Relaxed surfaces of Al2CdTe4 (I-42m)

Miller indices refer to the conventional cell with roughly a = 6.1 Å, c = 12.0 Å. A slab's termination, or an adsorbate's site, needn't be the most stable one. Unless it was free, the lattice is the bulk crystal's, which may come from another functional.

A (001) slab (12 Al, 6 Cd and 24 Te atoms), relaxed in r2SCAN+rVV10:
42
Lattice="5.8839 0 0 0 11.7677 0 0 0 32.8268" pbc="T T F"
Cd 5.881 0.002 8.199
Te 1.863 1.861 8.449
Te 4.421 4.433 8.379
Te 1.466 7.332 8.378
Te 4.019 9.907 8.449
Al 5.873 3.131 10.041
Al 2.942 5.881 9.973
Al 0.01 8.635 10.037
Al 2.941 0.001 10.081
Te 4.641 1.327 11.593
Te 1.237 10.443 11.59
Te 1.357 4.617 11.696
Te 4.532 7.147 11.693
Cd 2.963 2.925 13.221
Cd 2.921 8.842 13.203
Te 1.316 1.303 14.812
Te 4.588 4.562 14.82
Te 1.308 7.207 14.815
Te 4.555 10.463 14.807
Al 0.008 2.935 16.422
Al 2.95 5.89 16.404
Al 5.875 8.833 16.406
Al 2.933 11.761 16.421
Te 4.249 1.619 18.012
Te 1.646 4.264 18.007
Te 4.258 7.523 18.015
Te 1.613 10.13 18.02
Cd 0.021 5.901 19.606
Cd 5.863 11.751 19.624
Te 1.59 1.679 21.134
Te 4.299 4.209 21.13
Te 1.699 7.499 21.233
Te 4.179 10.151 21.237
Al 5.883 8.825 22.746
Al 2.952 0.191 22.79
Al 2.931 5.694 22.785
Al 0 2.944 22.854
Te 4.408 1.494 24.449
Te 1.479 4.393 24.448
Te 4.805 6.964 24.377
Te 1.077 10.686 24.377
Cd 2.939 8.824 24.627

A (103) slab (8 Al, 4 Cd and 16 Te atoms), relaxed in r2SCAN+rVV10:
28
Lattice="5.8839 0 0 -2.9419 10.7566 0 0 0 26.8345" pbc="T T F"
Te 1.522 5.497 6.829
Te 1.304 9.739 6.961
Al 0.359 7.566 7.754
Te 4.62 3.263 8.53
Cd 3.238 0.835 8.63
Al 2.898 5.224 8.991
Te -1.709 7.544 9.36
Te 1.234 0.581 10.507
Al -0.011 2.893 10.813
Te 1.631 4.872 11.309
Cd -0.159 7.014 11.647
Te 1.552 9.216 12.014
Al 2.87 0.45 12.579
Te 4.21 2.699 12.875
Te -1.674 6.533 13.959
Al 2.87 8.783 14.256
Te 1.552 0.016 14.821
Cd -0.159 2.218 15.187
Te 1.631 4.361 15.526
Al -0.011 6.339 16.022
Te 1.234 8.652 16.328
Te 4.174 1.688 17.474
Al 2.898 4.008 17.844
Cd 3.238 8.397 18.204
Te -1.264 5.969 18.304
Al 0.359 1.666 19.08
Te -1.638 10.25 19.874
Te 1.522 3.735 20.006

A (001) slab (16 Al, 8 Cd and 32 Te atoms), relaxed in r2SCAN+rVV10 with the first 18 atoms held:
56
Lattice="5.8839 0 0 0 11.7677 0 0 0 38.9757" pbc="T T F"
Al 2.942 0 16.413
Al 0 2.942 16.413
Al 2.942 5.884 16.413
Al 0 8.826 16.413
Te 4.232 1.652 17.98
Te 1.652 4.232 17.98
Te 4.232 7.535 17.98
Te 1.652 10.116 17.98
Cd 0 0 19.488
Cd 0 5.884 19.488
Te 1.652 1.652 20.996
Te 4.232 4.232 20.996
Te 1.652 7.535 20.996
Te 4.232 10.116 20.996
Al 2.942 0 22.562
Al 0 2.942 22.562
Al 2.942 5.884 22.562
Al 0 8.826 22.562
Cd 5.883 0.002 8.199
Te 4.418 4.435 8.384
Te 1.466 7.332 8.383
Te 1.865 1.861 8.451
Te 4.02 9.907 8.45
Al 5.874 3.128 10.041
Al 2.942 5.883 9.979
Al 0.01 8.638 10.04
Al 2.942 0 10.084
Te 4.641 1.327 11.596
Te 1.242 10.44 11.595
Te 1.353 4.617 11.698
Te 4.532 7.15 11.698
Cd 2.96 2.928 13.221
Cd 2.924 8.84 13.219
Te 1.313 1.302 14.808
Te 4.583 4.572 14.815
Te 1.301 7.196 14.815
Te 4.57 10.465 14.808
Te 4.583 1.312 24.16
Te 1.313 4.582 24.167
Te 4.57 7.187 24.168
Te 1.301 10.455 24.161
Cd 2.96 2.956 25.755
Cd 2.924 8.812 25.757
Te 1.353 1.266 27.277
Te 4.532 10.502 27.278
Te 4.641 4.557 27.38
Te 1.242 7.212 27.381
Al 5.874 2.756 28.935
Al 2.942 5.884 28.891
Al 0.01 9.013 28.936
Al 2.942 0.001 28.996
Te 1.865 4.022 30.525
Te 4.02 7.745 30.525
Te 4.418 1.449 30.592
Te 1.466 10.32 30.593
Cd 5.883 5.882 30.776
